Relaxed structures: In0.6875Ga0.3125As/In0.3125Al0.6875As on In0.5Al0.5As(001)

Each layer is strained to the substrate's lattice, and an alloy is one quasirandom cell.

Bulk In0.3125Al0.6875As, strained in its (001) plane (11 Al, 16 As and 5 In atoms), relaxed in r2SCAN+rVV10:
32
Lattice="8.3099 0 0 0 8.3099 0 0 0 11.4107" pbc="T T T"
In 0.007 4.19 0.718
Al 4.153 4.189 0.712
In 0.009 8.273 0.713
In 4.149 8.277 0.707
As 2.177 4.156 2.229
As 6.134 4.268 2.164
As 2.08 0.002 2.317
As 6.233 8.205 2.253
Al 2.093 2.095 3.645
In 6.218 2.101 3.646
Al 2.094 6.217 3.638
Al 6.218 6.215 3.642
As 4.166 6.232 5.02
As 8.3 6.218 4.996
As 0.098 2.086 5.104
As 4.056 2.078 5.129
Al 4.156 4.185 6.418
Al 8.308 4.182 6.415
Al 4.155 8.28 6.421
Al 8.308 8.278 6.418
As 2.077 4.264 7.733
As 6.219 0 7.817
As 6.231 4.153 7.793
As 2.087 8.202 7.757
In 2.098 2.092 9.198
Al 6.213 2.093 9.199
Al 2.093 6.217 9.195
Al 6.215 6.216 9.189
As 0.008 6.23 10.495
As 8.211 2.077 10.609
As 4.144 6.133 10.584
As 4.254 2.176 10.697

A superlattice of the two layers (15 Al, 48 As, 6 Ga and 27 In atoms), relaxed in r2SCAN:
96
Lattice="8.3099 0 0 0 8.3099 0 0 0 35.2123" pbc="T T T"
In 0.033 4.175 0.749
In 4.126 4.173 0.754
In 0.026 8.294 0.763
Ga 4.125 8.299 0.764
As 6.123 0.015 2.197
As 6.235 4.139 2.254
As 2.078 4.171 2.332
As 2.186 8.294 2.268
In 6.192 2.074 3.827
In 6.193 6.236 3.772
In 2.118 2.072 3.851
In 2.121 6.239 3.879
As 8.274 6.244 5.32
As 8.303 2.068 5.356
As 4.199 6.133 5.444
As 4.162 2.181 5.477
Ga 4.18 4.177 6.92
In 8.279 4.175 6.902
In 4.181 8.296 6.897
In 8.276 8.293 6.9
As 2.177 4.253 8.342
As 6.127 4.154 8.437
As 2.075 8.214 8.399
As 6.226 0.003 8.495
In 2.105 2.084 9.814
Ga 6.189 2.076 9.821
Ga 2.114 6.233 9.806
Ga 6.2 6.234 9.815
As 0.001 6.218 11.113
As 8.202 2.089 11.197
As 4.157 6.32 11.223
As 4.249 1.986 11.305
In 4.181 4.173 12.726
In 8.279 4.177 12.728
Ga 4.182 8.29 12.716
In 8.285 8.287 12.724
As 2.19 0.008 14.152
As 2.077 4.141 14.232
As 6.119 8.284 14.222
As 6.228 4.172 14.308
In 2.122 6.243 15.741
In 2.123 2.062 15.783
In 6.185 2.059 15.813
In 6.183 6.245 15.853
As 0.011 2.049 17.303
As 0.038 6.259 17.284
As 4.141 2.171 17.444
As 4.107 6.133 17.427
In 0.037 4.165 18.829
Al 4.122 4.164 18.882
In 0.041 8.297 18.879
In 4.118 8.297 18.884
As 6.149 4.248 20.265
As 2.164 4.147 20.396
As 6.237 8.219 20.374
As 2.078 0.005 20.506
Al 6.223 6.209 21.735
Al 2.09 2.097 21.803
In 6.224 2.104 21.773
Al 2.09 6.211 21.785
As 4.18 6.227 23.125
As 8.289 6.216 23.108
As 0.091 2.084 23.234
As 4.066 2.078 23.253
Al 4.164 4.186 24.518
Al 8.304 4.184 24.516
Al 4.163 8.274 24.523
Al 8.304 8.273 24.521
As 2.079 4.265 25.809
As 2.088 8.2 25.843
As 6.234 4.154 25.88
As 6.223 8.309 25.912
In 2.096 2.097 27.269
Al 6.22 2.097 27.272
Al 2.093 6.212 27.264
Al 6.221 6.212 27.26
As 4.148 6.127 28.628
As 0.01 6.213 28.557
As 8.211 2.092 28.68
As 4.26 2.182 28.749
In 4.157 8.273 30.137
In 0.006 4.195 30.216
Al 4.162 4.194 30.163
In 0.007 8.268 30.153
As 6.113 4.281 31.642
As 2.208 4.163 31.683
As 6.232 8.194 31.681
As 2.088 8.309 31.721
Al 2.117 2.075 33.047
In 6.197 2.082 33.07
Al 2.115 6.241 33.058
Al 6.198 6.24 33.106
As 0.113 2.086 34.429
As 0.014 6.227 34.357
As 4.045 1.983 34.548
As 4.141 6.334 34.48
